Relaxed surfaces of TlBiS2 (P63/mmc)

Miller indices refer to the conventional cell with roughly a = 4.1 Å, c = 29.8 Å. A slab's termination, or an adsorbate's site, needn't be the most stable one. Unless it was free, the lattice is the bulk crystal's, which may come from another functional.

A (0001) slab (8 Bi, 16 S and 8 Tl atoms), relaxed in r2SCAN:
32
Lattice="4.1125 0 0 0 7.123 0 0 0 44.2592" pbc="T T F"
Tl 2.056 1.239 7.575
S 0 0.075 9.357
S 2.056 3.492 9.425
Bi 0 2.388 10.931
Bi 2.056 5.949 10.99
S 0 4.806 12.508
S 2.056 1.11 12.552
Tl 0 0.023 14.655
Tl 2.056 3.535 14.709
S 0 2.389 16.822
S 2.056 5.898 16.843
Bi 2.056 1.183 18.412
Bi 0 4.739 18.393
S 0 0.017 19.963
S 2.056 3.526 19.979
Tl 0 2.369 22.113
Tl 2.056 5.931 22.146
S 2.056 3.578 24.296
S 0 7.088 24.28
Bi 0 4.745 25.847
Bi 2.056 1.178 25.866
S 0 2.337 27.416
S 2.056 5.951 27.437
Tl 2.056 3.584 29.604
Tl 0 7.096 29.551
S 0 4.672 31.707
S 2.056 1.244 31.751
Bi 0 2.387 33.269
Bi 2.056 5.95 33.328
S 0 7.054 34.834
S 2.056 3.636 34.902
Tl 0 4.8 36.684

A (0001) slab (4 Bi, 8 S and 4 Tl atoms), relaxed in r2SCAN with the first 10 atoms held:
16
Lattice="4.1125 0 0 -2.0562 3.5615 0 0 0 42.0981" pbc="T T F"
S 2.056 1.187 12.529
Tl 0 0 14.68
S 0 2.374 16.83
Bi 2.056 1.187 18.4
S 0 0 19.969
Tl 0 2.374 22.13
S 0 0 24.291
Bi 2.056 1.187 25.859
S 0 2.374 27.429
Tl 0 0 29.579
Tl 2.056 1.187 7.51
S 0 0 9.33
Bi 0 2.374 11.029
S 2.056 1.187 31.374
Bi 0 2.374 33.139
S 0 0 34.53

A (10-14) slab (16 Bi, 32 S and 16 Tl atoms), relaxed in r2SCAN:
64
Lattice="4.1125 0 0 0 33.0294 0 0 0 28.6619" pbc="T T F"
S 0 22.253 7.199
Tl 0 19.496 8.16
S 0 30.128 8.462
S 2.056 16.791 8.619
Bi 2.056 22.993 8.739
Bi 0 15.061 8.917
Tl 0 10.606 9.306
S 2.056 12.887 9.321
Tl 0 27.378 9.312
S 2.056 7.981 9.865
Bi 2.056 30.815 10.039
Bi 0 6.236 10.181
S 2.056 20.792 10.172
S 2.056 4.04 10.605
Tl 0 1.873 10.704
S 0 24.059 10.739
S 2.056 28.52 11.277
S 0 15.25 11.503
Tl 2.056 17.738 11.457
Bi 2.056 13.188 11.91
Bi 0 21.81 12.091
S 0 31.664 12.122
S 0 11.338 12.297
Tl 2.056 25.388 12.547
S 0 6.432 12.735
Tl 2.056 8.902 12.722
Bi 2.056 4.371 13.24
Bi 0 29.302 13.346
S 0 2.565 13.586
S 0 19.147 13.653
S 2.056 22.546 13.785
Tl 2.056 32.93 13.93
Tl 0 16.232 14.732
S 0 26.615 14.876
S 2.056 30.014 15.009
S 2.056 13.566 15.076
Bi 2.056 19.859 15.316
Bi 0 11.76 15.422
Tl 0 7.23 15.939
S 2.056 9.7 15.927
Tl 0 23.773 16.115
S 2.056 4.794 16.364
S 2.056 17.497 16.54
Bi 2.056 27.351 16.571
Bi 0 2.944 16.752
S 2.056 0.882 17.159
Tl 0 31.424 17.205
S 0 20.641 17.385
S 2.056 25.102 17.922
Tl 2.056 14.259 17.958
S 0 12.092 18.057
Bi 2.056 9.896 18.481
S 0 28.369 18.49
Bi 0 18.346 18.623
S 0 8.15 18.797
S 0 3.245 19.341
Tl 2.056 5.526 19.356
Tl 2.056 21.783 19.35
Bi 2.056 1.071 19.744
Bi 0 26.168 19.923
S 0 32.37 20.043
S 2.056 19.033 20.2
Tl 2.056 29.665 20.502
S 2.056 26.908 21.463
